Relaxed structures from a DFT study of Sb on Ge's site at the I3 (T2) stacking fault on (0001) in Ge (P63/mmc)

They can include metastable forms, forms that only their symmetry keeps from distorting, and reference structures, such as a clean host or a free molecule. Many lattices were held, and may come from another functional. Learned potentials proposed many of the starting structures, and made any amorphous part.

A periodic cell with the fault and a point defect at one site (191 Ge and 1 Sb atoms, charge +1), relaxed in r2SCAN:
192
Lattice="11.9986 -6.9274 0 0 13.8548 0 0 0 26.3789" pbc="T T T"
Ge 6.001 -3.463 0.021
Ge 10.001 -3.463 0.021
Ge 0.002 0.001 0.021
Ge 4.001 0 0.021
Ge 8.001 0 0.021
Ge 2.001 3.465 0.02
Ge 6.001 3.464 0.02
Ge 10 3.465 0.021
Ge 0.001 6.928 0.02
Ge 4.001 6.928 0.02
Ge 8.001 6.927 0.02
Ge 2.002 10.391 0.021
Ge 5.999 -3.462 2.49
Ge 10 -3.463 2.49
Ge 0 0.001 2.491
Ge 4 0.001 2.491
Ge 8 0.001 2.491
Ge 2 3.465 2.491
Ge 6 3.465 2.491
Ge 9.999 3.465 2.49
Ge 0.001 6.928 2.49
Ge 4 6.929 2.49
Ge 8 6.928 2.49
Ge 2.001 10.393 2.49
Ge 9.998 -5.772 3.317
Ge 3.999 -2.309 3.318
Ge 7.999 -2.31 3.316
Ge 1.999 1.155 3.319
Ge 5.999 1.155 3.318
Ge 9.999 1.155 3.316
Ge -0.001 4.619 3.318
Ge 3.999 4.619 3.318
Ge 7.999 4.619 3.318
Ge 1.999 8.083 3.316
Ge 6 8.083 3.316
Ge 0 11.545 3.317
Ge 9.995 -5.772 5.786
Ge 7.998 -2.312 5.786
Ge 11.996 -2.308 5.789
Ge 1.997 1.154 5.79
Ge 6 1.154 5.789
Ge 10 1.156 5.786
Ge 3.998 4.621 5.789
Ge 7.999 4.619 5.789
Ge 11.996 4.616 5.786
Ge 1.996 8.085 5.785
Ge 6 8.084 5.785
Ge 3.998 11.544 5.789
Ge 5.999 -3.462 6.617
Ge 9.999 -3.464 6.618
Ge 3.999 0 6.615
Ge 8.004 -0.002 6.608
Ge 1.999 3.465 6.614
Ge 5.999 3.465 6.614
Ge 9.998 3.464 6.618
Ge 0 6.929 6.617
Ge 3.999 6.935 6.608
Ge 7.998 6.929 6.618
Ge 11.993 6.926 6.609
Ge 1.999 10.393 6.618
Ge 6 -3.465 9.09
Ge 9.995 -3.466 9.091
Ge 3.998 -0.013 9.09
Ge 8.013 -0.009 9.078
Ge 11.997 0.003 9.09
Ge 1.987 3.47 9.089
Ge 6.008 3.47 9.089
Ge 10 3.462 9.091
Ge 3.998 6.945 9.078
Ge 7.997 6.93 9.09
Ge 11.982 6.919 9.078
Ge 1.995 10.39 9.091
Ge 7.997 -2.312 9.921
Ge 11.988 -2.304 9.919
Ge 1.988 1.149 9.879
Ge 6.007 1.148 9.879
Ge 9.999 1.156 9.921
Ge 3.997 4.629 9.879
Ge 8.004 4.622 9.919
Ge 11.996 4.616 9.922
Ge 1.995 8.083 9.921
Ge 5.999 8.083 9.921
Ge 9.994 8.082 9.921
Ge 3.997 11.536 9.919
Ge 1.858 1.073 12.321
Ge 6.141 1.072 12.322
Ge 3.999 4.782 12.322
Ge 8.015 -2.322 12.373
Ge 11.993 -2.306 12.369
Ge 10.019 1.148 12.374
Ge 8.004 4.621 12.369
Ge 11.982 4.606 12.374
Ge 1.997 8.102 12.373
Ge 6.003 8.102 12.373
Ge 9.98 8.075 12.374
Ge 3.999 11.54 12.37
Ge 7.998 -4.619 13.214
Ge 11.955 -4.606 13.221
Ge 6.009 -1.199 13.22
Ge 9.998 -1.155 13.214
Sb 3.998 2.309 13.213
Ge 8.041 2.321 13.22
Ge 1.966 5.804 13.22
Ge 6.03 5.804 13.22
Ge 9.997 5.772 13.214
Ge 0 9.237 13.214
Ge 3.999 9.236 13.214
Ge 1.988 12.657 13.221
Ge 7.999 -4.619 15.69
Ge 11.989 -4.614 15.696
Ge 6.001 -1.166 15.696
Ge 9.997 -1.154 15.689
Ge 8.009 2.313 15.696
Ge 1.991 5.778 15.696
Ge 6.008 5.778 15.695
Ge 10.001 5.773 15.69
Ge 0 9.236 15.69
Ge 4 9.234 15.689
Ge 2 12.688 15.696
Ge 4 2.309 15.865
Ge 8.005 -2.313 16.523
Ge 11.994 -2.306 16.524
Ge 1.966 1.134 16.543
Ge 6.035 1.134 16.544
Ge 10.005 1.152 16.523
Ge 8.005 4.621 16.524
Ge 11.995 4.615 16.523
Ge 4 4.658 16.544
Ge 2 8.087 16.523
Ge 6 8.087 16.523
Ge 9.994 8.079 16.523
Ge 4.001 11.539 16.525
Ge 9.998 -5.774 18.975
Ge 8 -2.311 18.975
Ge 11.996 -2.309 18.976
Ge 1.992 1.149 18.994
Ge 6.008 1.148 18.994
Ge 10 1.154 18.975
Ge 4 4.626 18.994
Ge 8.001 4.618 18.976
Ge 1.999 8.082 18.975
Ge 6 8.081 18.975
Ge 0 11.544 18.975
Ge 4 11.541 18.976
Ge 6.002 -3.465 19.801
Ge 9.999 -3.465 19.801
Ge 4.001 -0.005 19.802
Ge 8.009 -0.006 19.809
Ge 1.997 3.465 19.802
Ge 6.003 3.464 19.801
Ge 10.001 3.462 19.801
Ge 0.001 6.928 19.801
Ge 4 6.936 19.809
Ge 8 6.928 19.8
Ge 11.991 6.922 19.809
Ge 2 10.39 19.801
Ge 6.002 -3.464 22.274
Ge 10.001 -3.464 22.273
Ge 0 -0.001 22.28
Ge 4.002 -0.001 22.275
Ge 8.004 -0.002 22.28
Ge 2.001 3.464 22.275
Ge 6.002 3.463 22.275
Ge 10.001 3.464 22.273
Ge 0.002 6.928 22.274
Ge 4.001 6.93 22.279
Ge 8.001 6.928 22.273
Ge 2.001 10.391 22.274
Ge 9.999 -5.773 23.103
Ge 4.001 -2.311 23.102
Ge 8 -2.312 23.104
Ge 2.001 1.154 23.102
Ge 6.001 1.153 23.102
Ge 10.001 1.155 23.104
Ge 0.001 4.618 23.101
Ge 4.001 4.618 23.101
Ge 8.001 4.618 23.101
Ge 2 8.082 23.103
Ge 6.002 8.082 23.103
Ge 0.001 11.544 23.104
Ge 9.999 -5.773 25.573
Ge 4 -2.309 25.572
Ge 7.999 -2.31 25.573
Ge 2.001 1.155 25.573
Ge 6 1.154 25.572
Ge 10 1.155 25.573
Ge 0 4.618 25.572
Ge 4 4.618 25.572
Ge 8 4.618 25.571
Ge 2 8.082 25.573
Ge 6.001 8.082 25.573
Ge 0.001 11.545 25.573

A periodic cell with the fault and a point defect at one site (191 Ge and 1 Sb atoms, charge +1), relaxed in r2SCAN:
192
Lattice="11.9986 -6.9274 0 0 13.8548 0 0 0 26.3789" pbc="T T T"
Ge 6.001 -3.464 0.019
Ge 10 -3.464 0.017
Ge 0.001 0 0.02
Ge 4.001 0 0.02
Ge 8.001 0 0.019
Ge 2.001 3.464 0.02
Ge 6.001 3.464 0.018
Ge 10 3.463 0.018
Ge 0.001 6.927 0.018
Ge 4.001 6.928 0.018
Ge 8 6.927 0.018
Ge 2.001 10.39 0.017
Ge 6.002 -3.465 2.488
Ge 9.998 -3.463 2.486
Ge 0 0 2.49
Ge 4.001 0 2.491
Ge 8.001 0 2.488
Ge 2.001 3.464 2.491
Ge 6.002 3.465 2.487
Ge 9.999 3.463 2.488
Ge 0.001 6.929 2.488
Ge 4.001 6.929 2.488
Ge 7.999 6.927 2.488
Ge 2.001 10.39 2.486
Ge 9.997 -5.772 3.313
Ge 7.999 -2.309 3.317
Ge 11.996 -2.308 3.313
Ge 2 1.154 3.319
Ge 6.001 1.155 3.313
Ge 9.999 1.154 3.317
Ge 4.002 4.619 3.313
Ge 8 4.618 3.317
Ge 2 8.081 3.316
Ge 5.999 8.081 3.317
Ge 0 11.542 3.313
Ge 4 11.542 3.313
Ge 7.999 -2.309 5.787
Ge 11.993 -2.304 5.782
Ge 1.999 1.154 5.791
Ge 6.006 1.157 5.782
Ge 9.998 1.154 5.788
Ge 4.004 4.623 5.782
Ge 7.999 4.618 5.788
Ge 11.996 4.611 5.782
Ge 1.999 8.081 5.787
Ge 5.999 8.082 5.788
Ge 9.992 8.084 5.782
Ge 4.001 11.538 5.782
Ge 6.002 -3.464 6.617
Ge 9.999 -3.463 6.615
Ge 4.009 -0.005 6.599
Ge 8.001 -0.001 6.618
Ge 2 3.475 6.599
Ge 6 3.464 6.616
Ge 9.998 3.463 6.618
Ge 0 6.93 6.617
Ge 4 6.93 6.618
Ge 7.998 6.927 6.618
Ge 11.99 6.922 6.599
Ge 2 10.391 6.615
Ge 9.991 -3.459 9.089
Ge 4.035 -0.021 9.069
Ge 8.002 -0.001 9.092
Ge 11.997 0.004 9.091
Ge 1.999 3.505 9.07
Ge 6.006 3.468 9.089
Ge 9.996 3.461 9.091
Ge 4 6.931 9.092
Ge 7.995 6.926 9.092
Ge 11.963 6.907 9.07
Ge 2 10.382 9.088
Ge 6.002 10.388 9.091
Ge 1.999 1.154 9.749
Ge 9.989 -5.766 9.918
Ge 7.994 -2.308 9.925
Ge 11.986 -2.305 9.919
Ge 6.007 1.162 9.919
Ge 9.997 1.154 9.923
Ge 4.009 4.621 9.919
Ge 8.002 4.62 9.925
Ge 1.998 8.076 9.925
Ge 5.998 8.081 9.924
Ge 0.001 11.533 9.918
Ge 3.996 11.533 9.918
Ge 8 -2.31 12.377
Ge 11.99 -2.265 12.37
Ge 6.042 1.14 12.371
Sb 1.999 1.154 12.376
Ge 9.999 1.155 12.374
Ge 8 4.618 12.377
Ge 11.966 4.589 12.369
Ge 4.008 4.662 12.371
Ge 2 8.083 12.377
Ge 6 8.082 12.375
Ge 9.957 8.068 12.37
Ge 4.034 11.516 12.37
Ge 6.005 -1.158 13.224
Ge 9.984 -1.142 13.216
Ge 8.017 2.315 13.216
Ge 11.994 2.29 13.216
Ge 1.999 5.78 13.223
Ge 6.013 5.785 13.216
Ge 9.993 5.77 13.223
Ge 4.003 9.217 13.216
Ge 7.98 9.242 13.216
Ge 11.859 -4.538 13.269
Ge 4.138 2.388 13.269
Ge 2 12.539 13.27
Ge 7.995 -4.617 15.693
Ge 11.983 -4.61 15.736
Ge 6.001 -1.155 15.699
Ge 9.995 -1.152 15.692
Ge 4.015 2.318 15.735
Ge 8.003 2.31 15.693
Ge 2 5.774 15.699
Ge 6.003 5.776 15.692
Ge 9.998 5.772 15.698
Ge -0.001 9.231 15.692
Ge 4.001 9.232 15.692
Ge 2 12.682 15.736
Ge 8.001 -2.31 16.523
Ge 11.996 -2.294 16.533
Ge 6.015 1.15 16.534
Ge 2.001 1.155 16.514
Ge 10 1.155 16.523
Ge 4.004 4.634 16.534
Ge 7.999 4.617 16.523
Ge 11.987 4.608 16.533
Ge 2.001 8.084 16.523
Ge 6 8.082 16.524
Ge 9.985 8.077 16.534
Ge 4.012 11.535 16.534
Ge 7.999 -2.31 18.975
Ge 2 1.153 18.972
Ge 6.004 1.153 18.983
Ge 9.999 1.153 18.975
Ge -0.001 4.621 18.982
Ge 4.002 4.622 18.983
Ge 8 4.617 18.975
Ge 11.995 4.614 18.983
Ge 2 8.081 18.974
Ge 5.999 8.081 18.975
Ge 9.994 8.08 18.983
Ge 4.003 11.541 18.983
Ge 6.003 -3.466 19.804
Ge 9.999 -3.464 19.801
Ge 0 -0.001 19.798
Ge 4.002 -0.001 19.798
Ge 8.004 -0.003 19.804
Ge 2.001 3.465 19.798
Ge 6.002 3.464 19.802
Ge 9.996 3.461 19.803
Ge 0.001 6.93 19.803
Ge 4 6.931 19.803
Ge 7.996 6.925 19.803
Ge 2.001 10.389 19.801
Ge 6.002 -3.465 22.275
Ge 10 -3.463 22.273
Ge 0.003 0 22.272
Ge 4.001 0 22.272
Ge 8.002 -0.001 22.275
Ge 2.002 3.463 22.271
Ge 6.002 3.464 22.275
Ge 10 3.463 22.275
Ge 0.002 6.928 22.274
Ge 4.001 6.928 22.275
Ge 8 6.927 22.275
Ge 2.002 10.39 22.273
Ge 10 -5.774 23.099
Ge 4 -2.31 23.1
Ge 8 -2.31 23.102
Ge 2.001 1.154 23.101
Ge 6.001 1.153 23.1
Ge 10 1.154 23.102
Ge 0.001 4.617 23.1
Ge 4 4.617 23.1
Ge 8.001 4.618 23.102
Ge 2.001 8.081 23.101
Ge 6 8.081 23.102
Ge 0.001 11.545 23.1
Ge 10 -5.774 25.57
Ge 4 -2.309 25.57
Ge 7.999 -2.31 25.571
Ge 2.001 1.154 25.572
Ge 6 1.154 25.571
Ge 9.999 1.154 25.571
Ge 0.001 4.617 25.57
Ge 4 4.617 25.57
Ge 8 4.618 25.571
Ge 2 8.081 25.57
Ge 6 8.081 25.571
Ge 0 11.545 25.57

A periodic cell with the fault and a point defect at one site (191 Ge and 1 Sb atoms, charge +1), relaxed in r2SCAN:
192
Lattice="11.9986 -6.9274 0 0 13.8548 0 0 0 26.3789" pbc="T T T"
Ge 6 -3.464 0.014
Ge 9.999 -3.464 0.012
Ge 0.001 0 0.016
Ge 3.999 0 0.017
Ge 8 -0.001 0.015
Ge 2 3.462 0.016
Ge 6 3.463 0.013
Ge 9.998 3.463 0.015
Ge 0.001 6.928 0.014
Ge 3.999 6.928 0.015
Ge 7.999 6.926 0.015
Ge 2 10.39 0.012
Ge 6.003 -3.466 2.483
Ge 9.998 -3.463 2.481
Ge 0 -0.001 2.488
Ge 4.002 -0.001 2.488
Ge 8.002 -0.002 2.484
Ge 2.001 3.465 2.488
Ge 6.003 3.465 2.482
Ge 9.997 3.462 2.485
Ge 0 6.93 2.483
Ge 4 6.93 2.484
Ge 7.997 6.926 2.484
Ge 2.001 10.388 2.481
Ge 7.999 -2.31 3.314
Ge 11.995 -2.307 3.306
Ge 2 1.154 3.317
Ge 6.003 1.155 3.308
Ge 9.999 1.154 3.315
Ge 4.003 4.62 3.307
Ge 7.999 4.618 3.315
Ge 1.999 8.081 3.314
Ge 5.999 8.081 3.315
Ge 9.995 8.083 3.307
Ge -0.001 11.541 3.307
Ge 4 11.54 3.307
Ge 7.999 -2.309 5.785
Ge 11.988 -2.3 5.775
Ge 2.001 1.154 5.794
Ge 6.015 1.16 5.776
Ge 9.999 1.154 5.785
Ge 4.012 4.628 5.776
Ge 8 4.619 5.786
Ge 11.996 4.603 5.776
Ge 2 8.08 5.785
Ge 5.999 8.082 5.785
Ge 9.985 8.086 5.776
Ge 4.002 11.53 5.775
Ge 6.004 -3.466 6.619
Ge 9.999 -3.463 6.614
Ge 4.016 -0.009 6.578
Ge 8.005 -0.002 6.62
Ge 2.001 3.48 6.578
Ge 6.001 3.464 6.616
Ge 9.996 3.461 6.62
Ge 0 6.931 6.619
Ge 4.001 6.932 6.619
Ge 7.996 6.926 6.62
Ge 11.986 6.919 6.578
Ge 2.001 10.39 6.614
Ge 4.142 -0.081 9.042
Ge 2.001 3.626 9.041
Ge 11.86 6.847 9.041
Ge 9.994 -3.46 9.086
Ge 8.019 -0.006 9.093
Ge 11.996 0.018 9.092
Ge 6.006 3.467 9.088
Ge 9.985 3.452 9.093
Ge 4.004 6.947 9.093
Ge 7.982 6.921 9.093
Ge 2 10.384 9.086
Ge 6.015 10.379 9.092
Ge 7.999 -2.309 9.933
Ge 11.965 -2.28 9.941
Sb 2.001 1.154 9.934
Ge 6.043 1.169 9.941
Ge 9.999 1.154 9.936
Ge 4.033 4.648 9.941
Ge 7.999 4.618 9.933
Ge 11.99 4.574 9.94
Ge 1.999 8.081 9.933
Ge 5.999 8.082 9.936
Ge 9.957 8.096 9.94
Ge 4.008 11.501 9.94
Ge 4.013 -2.312 12.392
Ge 8.005 -2.311 12.384
Ge 6.01 1.148 12.392
Ge 10.001 1.155 12.387
Ge 0.004 4.631 12.392
Ge 3.999 4.631 12.392
Ge 7.996 4.617 12.385
Ge 11.989 4.616 12.391
Ge 2.001 8.088 12.384
Ge 6.001 8.083 12.387
Ge 9.992 8.075 12.391
Ge 2.002 1.155 12.561
Ge 7.996 -4.617 13.218
Ge 11.964 -4.597 13.241
Ge 6.008 -1.159 13.221
Ge 9.997 -1.152 13.218
Ge 4.037 2.331 13.242
Ge 8.004 2.311 13.219
Ge 2 5.782 13.221
Ge 6.003 5.776 13.219
Ge 9.992 5.769 13.221
Ge 0 9.234 13.218
Ge 4.001 9.233 13.218
Ge 2.001 12.659 13.24
Ge 7.999 -4.618 15.695
Ge 11.992 -4.613 15.715
Ge 6.001 -1.155 15.697
Ge 9.999 -1.153 15.695
Ge 4.009 2.314 15.716
Ge 8.001 2.31 15.695
Ge 2.001 5.774 15.697
Ge 6.001 5.775 15.695
Ge 9.998 5.772 15.697
Ge 0 9.236 15.695
Ge 4.001 9.236 15.695
Ge 2.001 12.691 15.715
Ge 4.007 -2.313 16.526
Ge 8.002 -2.309 16.521
Ge 2.002 1.155 16.522
Ge 6.008 1.153 16.527
Ge 10 1.155 16.52
Ge 0 4.626 16.526
Ge 4.002 4.626 16.527
Ge 7.999 4.619 16.521
Ge 11.995 4.615 16.527
Ge 2.001 8.084 16.521
Ge 6.001 8.083 16.52
Ge 9.994 8.08 16.527
Ge 4.001 -2.311 18.976
Ge 7.999 -2.31 18.972
Ge 1.999 1.154 18.974
Ge 6.001 1.153 18.977
Ge 9.998 1.154 18.972
Ge -0.001 4.62 18.976
Ge 3.999 4.62 18.977
Ge 7.997 4.617 18.973
Ge 11.996 4.616 18.977
Ge 1.999 8.082 18.972
Ge 5.999 8.082 18.972
Ge 9.996 8.08 18.977
Ge 6.001 -3.464 19.798
Ge 9.999 -3.464 19.797
Ge -0.001 -0.001 19.797
Ge 4 -0.001 19.797
Ge 8.001 -0.001 19.798
Ge 2 3.464 19.797
Ge 5.999 3.464 19.798
Ge 9.997 3.463 19.798
Ge 0 6.93 19.798
Ge 4 6.93 19.798
Ge 7.997 6.926 19.798
Ge 2 10.391 19.797
Ge 6 -3.465 22.27
Ge 10 -3.464 22.269
Ge 0 0 22.27
Ge 3.999 0 22.27
Ge 8 -0.001 22.27
Ge 2 3.463 22.269
Ge 5.999 3.463 22.27
Ge 9.998 3.463 22.27
Ge 0 6.928 22.27
Ge 4 6.928 22.27
Ge 7.998 6.926 22.27
Ge 2 10.392 22.269
Ge 3.999 -2.31 23.096
Ge 7.999 -2.31 23.096
Ge 1.999 1.154 23.097
Ge 5.999 1.153 23.097
Ge 9.998 1.154 23.098
Ge 0 4.618 23.096
Ge 3.998 4.618 23.097
Ge 7.998 4.617 23.097
Ge 1.999 8.082 23.096
Ge 5.999 8.081 23.098
Ge 9.998 8.081 23.096
Ge -0.001 11.545 23.097
Ge 3.999 -2.31 25.567
Ge 7.999 -2.31 25.565
Ge 1.999 1.153 25.568
Ge 5.999 1.153 25.567
Ge 9.998 1.154 25.567
Ge 0 4.617 25.567
Ge 3.998 4.618 25.567
Ge 7.998 4.617 25.566
Ge 11.997 4.617 25.567
Ge 1.999 8.081 25.565
Ge 5.999 8.081 25.567
Ge 9.998 8.08 25.567

A periodic cell with the fault and a point defect at one site (191 Ge and 1 Sb atoms, charge +1), relaxed in r2SCAN:
192
Lattice="11.9986 -6.9274 0 0 13.8548 0 0 0 26.3789" pbc="T T T"
Ge 6.001 -3.463 0.014
Ge 10 -3.461 0.011
Ge 0.001 0.001 0.016
Ge 4.003 -0.001 0.011
Ge 8 0.001 0.014
Ge 2.001 3.467 0.011
Ge 6 3.464 0.014
Ge 9.998 3.463 0.011
Ge 0.001 6.929 0.014
Ge 4.001 6.928 0.014
Ge 7.998 6.927 0.011
Ge 2.003 10.39 0.011
Ge 6.001 -3.463 2.485
Ge 9.998 -3.456 2.48
Ge 0.001 0.001 2.489
Ge 4.007 -0.002 2.48
Ge 8 0.001 2.484
Ge 2.002 3.471 2.48
Ge 6.001 3.464 2.485
Ge 9.995 3.46 2.48
Ge 0.001 6.928 2.485
Ge 4.001 6.928 2.484
Ge 7.994 6.926 2.48
Ge 2.006 10.387 2.48
Ge 9.99 -5.767 3.298
Ge 4 -2.309 3.313
Ge 7.997 -2.308 3.314
Ge 2.009 1.16 3.297
Ge 6.002 1.155 3.314
Ge 9.999 1.152 3.314
Ge 0 4.619 3.313
Ge 4.002 4.62 3.315
Ge 7.999 4.618 3.313
Ge 2.001 8.079 3.314
Ge 5.997 8.083 3.315
Ge 0 11.535 3.297
Ge 9.964 -5.753 5.767
Ge 4.004 -2.312 5.784
Ge 7.995 -2.306 5.785
Ge 9.998 1.149 5.785
Ge 2.034 1.174 5.766
Ge 6.004 1.156 5.785
Ge 0 4.623 5.784
Ge 4.004 4.621 5.785
Ge 7.995 4.615 5.783
Ge 2.001 8.076 5.785
Ge 5.994 8.084 5.785
Ge 0 11.506 5.766
Ge 0.001 0 6.452
Ge 6.002 -3.464 6.622
Ge 9.999 -3.452 6.617
Ge 4.01 -0.004 6.617
Ge 8 0 6.622
Ge 2.001 3.475 6.618
Ge 5.999 3.463 6.622
Ge 9.991 3.458 6.617
Ge 0.001 6.93 6.622
Ge 4 6.928 6.622
Ge 7.99 6.923 6.617
Ge 2.009 10.385 6.617
Ge 5.999 -3.464 9.095
Ge 9.989 -3.42 9.09
Sb -0.001 0 9.099
Ge 4.042 -0.013 9.09
Ge 7.999 0 9.095
Ge 9.966 3.432 9.09
Ge 2.01 3.507 9.09
Ge 6 3.464 9.095
Ge 0 6.927 9.095
Ge 4 6.927 9.095
Ge 7.956 6.914 9.089
Ge 2.033 10.36 9.09
Ge 4.005 -2.313 9.94
Ge 7.982 -2.297 9.936
Ge 9.995 1.133 9.936
Ge 6.018 1.161 9.936
Ge -0.001 4.624 9.94
Ge 4.015 4.63 9.936
Ge 7.993 4.615 9.94
Ge 2.002 8.061 9.936
Ge 5.979 8.088 9.936
Ge 9.856 -5.691 9.989
Ge 2.141 1.236 9.989
Ge -0.001 11.381 9.989
Ge 9.989 -5.767 12.431
Ge 4.007 -2.313 12.391
Ge 7.999 -2.307 12.388
Ge 2.01 1.161 12.431
Ge 6.002 1.154 12.388
Ge 9.997 1.153 12.388
Ge 0 4.627 12.391
Ge 4 4.621 12.388
Ge 7.992 4.614 12.391
Ge 2.002 8.081 12.388
Ge 5.997 8.081 12.388
Ge 0 11.534 12.431
Ge 7.983 -4.61 13.232
Ge 2.01 -1.161 13.221
Ge 6.001 -1.153 13.219
Ge 9.995 -1.154 13.219
Ge -0.001 2.321 13.221
Ge 4.015 2.318 13.232
Ge 7.999 2.306 13.219
Ge 2.002 5.774 13.219
Ge 5.997 5.774 13.219
Ge 9.988 5.767 13.221
Ge -0.001 9.218 13.232
Ge 3.998 9.233 13.219
Ge 7.994 -4.616 15.705
Ge 2 -1.155 15.699
Ge 5.999 -1.154 15.695
Ge 9.998 -1.155 15.695
Ge 0 2.31 15.699
Ge 4.004 2.312 15.705
Ge 8 2.308 15.695
Ge 2 5.772 15.695
Ge 5.999 5.773 15.695
Ge 9.998 5.772 15.699
Ge 0 9.231 15.705
Ge 3.998 9.236 15.695
Ge 9.998 -5.772 16.52
Ge 4.002 -2.31 16.52
Ge 7.999 -2.306 16.523
Ge 2.002 1.156 16.52
Ge 6.003 1.154 16.523
Ge 9.997 1.153 16.523
Ge 0.001 4.62 16.52
Ge 4.001 4.622 16.523
Ge 7.998 4.617 16.52
Ge 2.003 8.08 16.523
Ge 5.997 8.081 16.523
Ge 0.001 11.544 16.52
Ge 9.998 -5.773 18.972
Ge 3.999 -2.31 18.972
Ge 7.998 -2.308 18.973
Ge 1.999 1.154 18.972
Ge 6 1.154 18.973
Ge 9.997 1.153 18.973
Ge -0.001 4.618 18.972
Ge 3.999 4.619 18.973
Ge 7.998 4.618 18.972
Ge 2 8.081 18.973
Ge 5.998 8.081 18.973
Ge -0.001 11.545 18.972
Ge 6 -3.464 19.795
Ge 9.999 -3.464 19.795
Ge 0 0 19.796
Ge 4 0 19.795
Ge 7.999 0 19.797
Ge 2 3.464 19.795
Ge 5.999 3.464 19.795
Ge 9.999 3.463 19.795
Ge 0 6.928 19.795
Ge 4 6.927 19.798
Ge 7.999 6.927 19.795
Ge 2 10.391 19.795
Ge 6.001 -3.463 22.267
Ge 10 -3.463 22.268
Ge 0.002 0.001 22.269
Ge 4.001 0.001 22.268
Ge 8 0.001 22.269
Ge 2.001 3.464 22.268
Ge 6.001 3.465 22.267
Ge 10.001 3.464 22.268
Ge 0.001 6.928 22.267
Ge 4.001 6.928 22.269
Ge 8.001 6.929 22.268
Ge 2.001 10.392 22.268
Ge 9.999 -5.773 23.096
Ge 4 -2.309 23.094
Ge 7.999 -2.309 23.095
Ge 2 1.155 23.097
Ge 6 1.155 23.095
Ge 9.999 1.154 23.094
Ge 0 4.618 23.094
Ge 4 4.619 23.095
Ge 8 4.619 23.094
Ge 2 8.082 23.095
Ge 6 8.082 23.095
Ge 0 11.546 23.096
Ge 9.998 -5.772 25.567
Ge 4.001 -2.31 25.564
Ge 7.998 -2.309 25.564
Ge 2.001 1.155 25.568
Ge 6 1.155 25.564
Ge 9.999 1.153 25.564
Ge 0 4.62 25.564
Ge 4.001 4.619 25.564
Ge 7.998 4.618 25.564
Ge 2 8.081 25.564
Ge 5.999 8.083 25.564
Ge 0 11.545 25.567
